Relaxed surfaces of AgTaSi2O7 (P4bm)

Miller indices refer to the conventional cell with roughly a = 8.7 Å, c = 7.9 Å. A slab's termination, or an adsorbate's site, needn't be the most stable one. Unless it was free, the lattice is the bulk crystal's, which may come from another functional.

A (001) slab (8 Ag, 56 O, 16 Si and 8 Ta atoms), relaxed in r2SCAN with the first 40 atoms held:
88
Lattice="8.7881 0 0 0 8.7881 0 0 0 28.8384" pbc="T T F"
Ta 0 0 11.739
Ta 4.394 4.394 11.739
O 1.851 0.705 11.796
O 8.083 1.851 11.796
O 3.689 2.543 11.796
O 6.246 3.689 11.796
O 2.543 5.099 11.796
O 5.099 6.246 11.796
O 0.705 6.937 11.796
O 6.937 8.083 11.796
O 4.394 0 11.907
O 0 4.394 11.907
O 0 0 13.595
Ag 6.106 1.712 13.59
Ag 1.712 2.682 13.59
O 4.394 4.394 13.595
Ag 7.076 6.106 13.59
Ag 2.682 7.076 13.59
O 4.394 0 15.243
O 0 4.394 15.243
O 1.846 0.705 15.359
O 8.083 1.846 15.359
O 3.689 2.548 15.359
O 6.24 3.689 15.359
O 2.548 5.099 15.359
O 5.099 6.24 15.359
O 0.705 6.942 15.359
O 6.942 8.083 15.359
Ta 0 0 15.589
Ta 4.394 4.394 15.589
Si 3.32 1.074 15.877
Si 7.714 3.32 15.877
Si 1.074 5.469 15.877
Si 5.469 7.714 15.877
O 0 0 17.479
O 3.405 0.989 17.472
O 7.799 3.405 17.472
O 4.394 4.394 17.479
O 0.989 5.383 17.472
O 5.383 7.799 17.472
O 4.394 0 7.466
O 0 4.394 7.466
O 1.802 0.679 7.57
O 8.109 1.802 7.57
O 3.715 2.592 7.57
O 6.196 3.715 7.57
O 2.592 5.073 7.57
O 5.073 6.196 7.57
O 0.679 6.986 7.57
O 6.986 8.109 7.57
Ta 0 0 7.919
Ta 4.394 4.394 7.919
Si 3.308 1.086 8.001
Si 7.702 3.308 8.001
Si 1.086 5.48 8.001
Si 5.48 7.702 8.001
O 3.369 1.025 9.64
O 7.763 3.369 9.64
O 1.025 5.419 9.64
O 5.419 7.763 9.64
O 0 0 9.739
O 4.394 4.394 9.739
Si 3.32 1.074 11.226
Si 7.714 3.32 11.226
Si 1.074 5.468 11.226
Si 5.468 7.714 11.226
Si 3.322 1.072 19.038
Si 7.716 3.322 19.038
Si 1.072 5.466 19.038
Si 5.466 7.716 19.038
Ta 0 0 19.639
O 1.894 0.667 19.633
O 8.121 1.894 19.633
O 3.727 2.5 19.633
O 6.288 3.727 19.633
Ta 4.394 4.394 19.639
O 2.5 5.061 19.633
O 5.061 6.288 19.633
O 0.667 6.894 19.633
O 6.894 8.121 19.633
O 4.394 0 19.715
O 0 4.394 19.715
Ag 5.992 1.598 20.842
Ag 1.598 2.796 20.842
Ag 7.19 5.992 20.842
Ag 2.796 7.19 20.842
O 0 0 21.426
O 4.394 4.394 21.426

A (100) slab (8 Ag, 56 O, 16 Si and 8 Ta atoms), relaxed in r2SCAN with the first 50 atoms held:
88
Lattice="7.7931 0 0 0 8.7881 0 0 0 33.446" pbc="T T F"
Ag 3.913 6.106 11.844
O 2.118 8.083 11.983
O 5.681 8.083 11.978
O 2.118 3.689 12.675
O 5.681 3.689 12.68
Ag 3.913 1.712 12.814
Si 1.596 7.715 13.453
Si 6.2 7.714 13.451
O 0.001 7.799 13.537
O 2.118 6.246 13.821
O 5.681 6.24 13.821
O 2.229 0 14.526
O 5.565 0 14.526
O 0.008 4.394 14.526
Ta 2.062 4.394 14.526
O 3.918 4.394 14.526
Ta 5.911 4.394 14.526
O 2.118 2.543 15.231
O 5.681 2.548 15.231
O 0.001 0.989 15.515
Si 1.596 1.073 15.599
Si 6.2 1.074 15.6
Ag 3.913 7.076 16.238
O 2.118 5.099 16.377
O 5.681 5.099 16.372
O 2.118 0.705 17.069
O 5.681 0.705 17.074
Ag 3.913 2.682 17.208
Si 1.596 5.467 17.847
Si 6.2 5.469 17.846
O 0.001 5.383 17.931
O 2.118 6.937 18.215
O 5.681 6.942 18.215
O 0.008 0 18.92
Ta 2.062 0 18.92
O 3.918 0 18.92
Ta 5.911 0 18.92
O 2.229 4.394 18.92
O 5.565 4.394 18.92
O 5.681 1.846 19.625
O 2.118 1.851 19.625
O 0.001 3.405 19.909
Si 1.596 3.321 19.993
Si 6.2 3.32 19.994
Ag 3.913 6.106 20.632
O 2.118 8.083 20.771
O 5.681 8.083 20.766
O 2.118 3.689 21.463
O 5.681 3.689 21.468
Ag 3.913 1.712 21.602
Ag 3.882 5.047 7.412
O 1.848 5.111 7.624
O 5.916 5.109 7.627
Si 1.54 5.687 9.039
Si 6.227 5.688 9.04
O 2.043 7.259 9.326
O 5.721 7.26 9.327
O 7.78 5.776 9.451
O 3.894 0.274 10.004
O 7.784 0.23 10.106
Ta 2.006 0.089 10.267
Ta 5.855 0.088 10.266
O 2.202 4.795 10.324
O 5.571 4.794 10.328
O 2.05 2.031 10.668
O 5.716 2.031 10.672
Si 1.592 3.522 11.147
Si 6.188 3.52 11.146
O 7.786 3.561 11.117
Si 1.592 7.916 22.299
Si 6.188 7.914 22.3
O 7.786 7.955 22.329
O 2.05 6.425 22.778
O 5.716 6.425 22.774
O 2.202 0.401 23.122
O 5.571 0.4 23.118
Ta 2.006 4.483 23.179
Ta 5.855 4.482 23.18
O 7.784 4.624 23.34
O 3.894 4.668 23.442
O 7.78 1.381 23.995
O 2.043 2.865 24.12
O 5.721 2.866 24.119
Si 1.54 1.293 24.407
Si 6.227 1.294 24.406
O 1.848 0.717 25.822
O 5.916 0.715 25.819
Ag 3.882 0.653 26.034

A (001) slab (8 Ag, 56 O, 16 Si and 8 Ta atoms), relaxed in r2SCAN with the first 38 atoms held:
88
Lattice="8.7881 0 0 0 8.7881 0 0 0 30.4911" pbc="T T F"
Si 3.321 1.073 12.926
Si 7.715 3.321 12.926
Si 1.073 5.467 12.926
Si 5.467 7.715 12.926
Ta 0 0 13.392
O 1.851 0.705 13.448
O 8.083 1.851 13.448
O 3.689 2.543 13.448
O 6.246 3.689 13.448
Ta 4.394 4.394 13.392
O 2.543 5.099 13.448
O 5.099 6.246 13.448
O 0.705 6.937 13.448
O 6.937 8.083 13.448
O 4.394 0 13.56
O 0 4.394 13.56
O 0 0 15.248
Ag 6.106 1.712 15.243
Ag 1.712 2.682 15.243
O 4.394 4.394 15.248
Ag 7.076 6.106 15.243
Ag 2.682 7.076 15.243
O 4.394 0 16.896
O 0 4.394 16.896
O 1.846 0.705 17.012
O 8.083 1.846 17.012
O 3.689 2.548 17.012
O 6.24 3.689 17.012
O 2.548 5.099 17.012
O 5.099 6.24 17.012
O 0.705 6.942 17.012
O 6.942 8.083 17.012
Ta 0 0 17.242
Ta 4.394 4.394 17.242
Si 3.32 1.074 17.53
Si 7.714 3.32 17.53
Si 1.074 5.469 17.53
Si 5.469 7.714 17.53
O 4.771 4.25 7.607
Ag 5.526 2.062 7.79
Ag 6.746 5.399 7.771
O 4.405 0.14 9.119
O 8.089 1.807 9.148
O 8.644 4.434 9.129
O 6.903 8.169 9.108
O 1.756 0.573 9.223
O 2.457 5.147 9.222
O 0.494 6.957 9.167
O 5.017 6.303 9.332
O 3.479 2.601 9.362
Ta 4.254 4.43 9.397
O 6.163 3.575 9.63
Ta 8.733 8.778 9.57
Si 3.201 1.082 9.745
Si 0.978 5.505 9.704
Si 5.442 7.791 9.719
Si 7.703 3.249 9.799
O 3.294 0.902 11.342
O 0.933 5.478 11.324
O 5.469 7.906 11.333
O 8.038 3.259 11.369
O 4.347 4.429 11.45
O 8.719 8.778 11.366
O 3.597 1.136 19.11
O 7.679 3.465 19.132
O 1.083 5.298 19.143
O 8.745 8.753 19.121
O 4.314 4.401 19.199
O 5.347 7.698 19.152
Si 3.302 1.137 20.684
Si 7.604 3.305 20.729
Si 1.048 5.397 20.754
Si 5.379 7.677 20.769
O 1.771 0.804 20.931
Ta 4.343 4.4 20.999
O 7.889 1.797 21.165
O 0.623 6.877 21.187
Ta 8.644 8.748 21.194
O 6.16 3.812 21.277
O 0.013 4.257 21.349
O 4.895 6.229 21.335
O 6.845 8.036 21.3
O 4.255 8.746 21.342
O 3.693 2.576 21.356
O 2.504 5.018 21.398
Ag 1.143 2.362 22.696
Ag 2.378 7.746 22.703
O 0.371 0.132 22.965

A (102) slab (12 Ag, 84 O, 24 Si and 12 Ta atoms), relaxed in r2SCAN with the first 85 atoms held:
132
Lattice="8.7881 0 0 0 19.2265 0 0 0 30.3499" pbc="T T F"
O 2.548 10.123 11.759
O 3.405 15.256 11.795
O 0 9.432 11.939
O 2.543 0.645 12.064
Si 1.074 10.671 12.083
O 0 14.355 12.202
O 6.24 8.834 12.331
Ta 4.394 9.572 12.255
Si 7.715 18.034 12.307
Ta 4.394 19.204 12.298
O 0 0.046 12.451
O 5.383 13.448 12.596
O 6.246 18.583 12.635
O 3.689 7.791 12.793
Ag 2.682 3.18 12.903
Si 7.714 8.706 12.954
O 8.083 7.149 13.077
O 3.689 17.534 13.1
Si 3.321 15.979 13.219
Ag 7.076 2.293 13.296
O 8.083 16.902 13.38
O 1.846 6.106 13.54
O 0.989 11.239 13.576
O 4.394 5.415 13.72
O 1.851 15.854 13.845
Si 3.32 6.654 13.864
O 4.394 0.73 13.995
Ta 0 5.555 14.036
O 4.394 10.338 13.983
O 6.942 4.817 14.112
Si 5.467 14.017 14.088
Ta 0 15.187 14.079
O 4.394 15.255 14.232
O 7.799 9.431 14.377
O 6.937 14.566 14.416
O 0.705 3.774 14.574
Si 5.469 4.689 14.735
Ag 1.712 18.389 14.684
O 5.099 3.132 14.859
O 0.705 13.517 14.881
Si 1.073 11.962 15
Ag 6.106 17.503 15.077
O 5.099 12.886 15.161
O 2.548 2.089 15.321
O 3.405 7.222 15.357
O 0 1.398 15.501
Si 1.074 2.637 15.645
O 2.543 11.837 15.626
Ta 4.394 1.538 15.817
O 0 6.321 15.764
O 0 15.939 15.776
O 6.24 0.8 15.893
Si 7.715 10.001 15.869
Ta 4.394 11.17 15.86
O 0 11.238 16.014
O 5.383 5.414 16.158
O 6.246 10.549 16.197
O 3.689 18.983 16.355
Si 7.714 0.673 16.516
Ag 2.682 14.372 16.465
O 8.083 18.342 16.64
O 3.689 9.5 16.662
Si 3.321 7.945 16.781
O 8.083 8.869 16.942
Ag 7.076 13.486 16.858
O 0.989 3.205 17.138
O 1.846 17.299 17.102
O 4.394 16.607 17.282
O 1.851 7.82 17.407
Si 3.32 17.847 17.426
O 4.394 2.304 17.545
Ta 0 7.153 17.641
O 4.394 11.922 17.557
Ta 0 16.747 17.598
Si 5.467 5.984 17.651
O 6.942 16.01 17.674
O 4.394 7.221 17.795
O 7.799 1.397 17.939
O 6.937 6.532 17.978
Ag 1.712 10.355 18.246
Si 5.469 15.882 18.297
O 0.705 5.484 18.443
O 5.099 14.325 18.421
Si 1.073 3.929 18.562
Ag 6.106 9.469 18.639
O 0.93 0.592 7.293
O 2.865 18.234 8.368
Si 1.198 18.874 8.461
O 6.315 17.147 8.612
O 0.276 17.486 8.604
Ta 4.438 17.48 8.981
Si 7.81 16.79 9.328
O 3.832 15.803 9.392
O 8.045 15.193 9.524
O 1.07 0.306 9.999
O 1.778 14.154 9.965
O 4.333 13.367 10.219
Si 3.271 14.562 10.34
O 6.944 12.902 10.537
O 4.629 18.565 10.459
Ta 8.74 13.633 10.558
O 7.666 17.433 10.826
O 0.654 11.891 11.064
Si 5.471 12.669 11.161
O 5.105 11.104 11.3
Si 1.016 0.954 11.47
O 0.653 2.462 11.84
O 5.063 4.849 18.734
O 3.442 18.529 18.864
O 2.493 3.77 19.268
O 8.781 7.928 19.277
Si 7.703 1.98 19.404
O 0.191 17.188 19.356
O 8.65 3.313 19.517
Ag 2.788 6.243 19.456
Ta 4.334 3.102 19.638
O 5.526 16.78 19.636
O 6.218 2.317 19.885
Ag 7.101 5.158 20.023
O 8.39 0.845 20.312
O 3.488 1.428 20.432
Si 3.429 19.005 20.391
O 2.035 18.47 21.015
O 4.486 3.947 21.172
Si 5.611 17.033 21.245
Ta 0.073 18.495 21.22
O 4.711 18.52 21.264
O 7.171 17.705 21.437
Ag 6.192 0.882 21.955
Ag 1.873 1.561 22.212
O 5.202 16.011 22.297
O 0.2 0.127 22.8

A (201) slab (12 Ag, 84 O, 24 Si and 12 Ta atoms), relaxed in r2SCAN with the first 50 atoms held:
132
Lattice="8.7881 0 0 0 17.8931 0 0 0 26.1979" pbc="T T F"
O 4.394 8.043 11.093
O 0 16.989 11.093
O 1.846 0.979 11.345
Si 3.32 1.612 11.278
O 2.548 9.925 11.345
Si 1.074 10.558 11.278
O 3.689 5.566 11.822
O 0.705 14.512 11.822
O 4.394 0.532 11.902
O 0 9.478 11.902
Ta 0 0.833 12.072
O 3.405 2.959 12.135
Ta 4.394 9.779 12.072
O 0.989 11.905 12.135
O 8.083 5.226 12.424
O 5.099 14.173 12.424
O 6.942 0.286 12.573
Ag 1.712 7.198 12.582
O 6.24 9.233 12.573
Ag 2.682 16.144 12.582
Si 3.321 4.389 12.845
Si 1.073 13.336 12.845
O 0 2.479 13
O 4.394 11.426 13
Si 5.469 0.556 13.149
Si 7.714 9.503 13.149
O 1.851 4.663 13.423
Ag 6.106 6.721 13.426
O 2.543 13.61 13.423
Ag 7.076 15.668 13.426
O 3.689 8.672 13.567
O 0.705 17.619 13.567
O 5.383 1.987 13.858
O 7.799 10.934 13.858
Ta 0 4.268 14.009
Ta 4.394 13.215 14.009
O 4.394 4.414 14.091
O 0 13.361 14.091
O 8.083 8.328 14.178
O 5.099 17.274 14.178
Si 5.467 3.335 14.715
O 6.937 3.971 14.65
Si 7.715 12.282 14.715
O 6.246 12.917 14.65
O 0 5.885 14.92
O 4.394 14.831 14.92
Si 3.32 8.4 15.105
Si 1.074 17.347 15.105
O 1.846 7.767 15.172
O 2.548 16.714 15.172
O 2.807 3.155 7.357
O 1.587 12.101 7.357
Si 1.403 3.722 7.832
Si 2.991 12.668 7.832
O 1.106 5.229 7.987
O 3.288 14.175 7.987
O 0.227 2.688 8.061
O 0.471 7.843 8.062
O 4.167 11.635 8.061
O 3.923 16.79 8.062
Ag 7.145 7.662 8.233
Ag 6.037 16.608 8.233
O 6.352 2.508 8.351
O 6.831 11.455 8.351
Ta 4.49 2.934 8.46
O 5.137 7.198 8.542
Ta 8.693 11.881 8.46
O 8.046 16.145 8.542
Ag 0.829 0.033 8.777
Ag 3.565 8.979 8.777
Si 1.083 6.683 8.942
Si 3.311 15.629 8.942
Si 7.752 2.673 9.23
O 4.458 4.48 9.244
Si 5.43 11.619 9.23
O 8.724 13.427 9.244
O 2.614 6.769 9.401
O 1.78 15.716 9.401
O 3.74 1.826 9.693
O 0.654 10.772 9.693
O 7.78 4.092 9.929
O 5.403 13.039 9.929
O 8.103 1.479 10.19
O 0.174 6.332 10.246
Ta 4.482 6.493 10.182
O 5.079 10.426 10.19
O 4.22 15.279 10.246
Ta 8.701 15.44 10.182
O 6.292 6.036 10.746
O 6.89 14.983 10.746
Si 7.768 5.43 10.888
Si 5.415 14.376 10.888
O 0.875 3.358 15.525
O 3.519 12.304 15.525
O 4.503 7.393 15.642
O 8.679 16.339 15.642
O 0.678 0.825 16.05
O 3.716 9.772 16.05
Ta 0.012 7.343 16.147
Ta 4.382 16.289 16.147
O 4.98 3.26 16.226
O 8.202 12.206 16.226
O 6.92 7.102 16.618
O 6.262 16.048 16.618
Si 1.291 2.363 16.686
Si 3.103 11.31 16.686
O 6.615 1.361 16.813
O 6.568 10.307 16.813
Si 5.379 7.158 17.041
Si 7.803 16.105 17.041
O 4.2 0.074 17.09
O 0.194 9.02 17.09
O 2.76 2.319 17.235
O 1.634 11.266 17.235
Si 8.065 1.002 17.29
Si 5.117 9.949 17.29
Ta 4.71 1.813 17.437
Ta 8.472 10.76 17.437
O 0.743 6.351 17.453
O 3.651 15.297 17.453
Ag 2.713 5.921 17.727
Ag 1.681 14.868 17.727
O 0.15 2.236 17.873
O 4.806 5.939 17.878
O 4.244 11.183 17.873
O 8.376 14.886 17.878
O 5.047 8.502 17.955
O 8.135 17.449 17.955
Ag 5.174 4.238 18.994
Ag 8.008 13.185 18.994
O 5.035 2.152 19.175
O 8.147 11.099 19.175
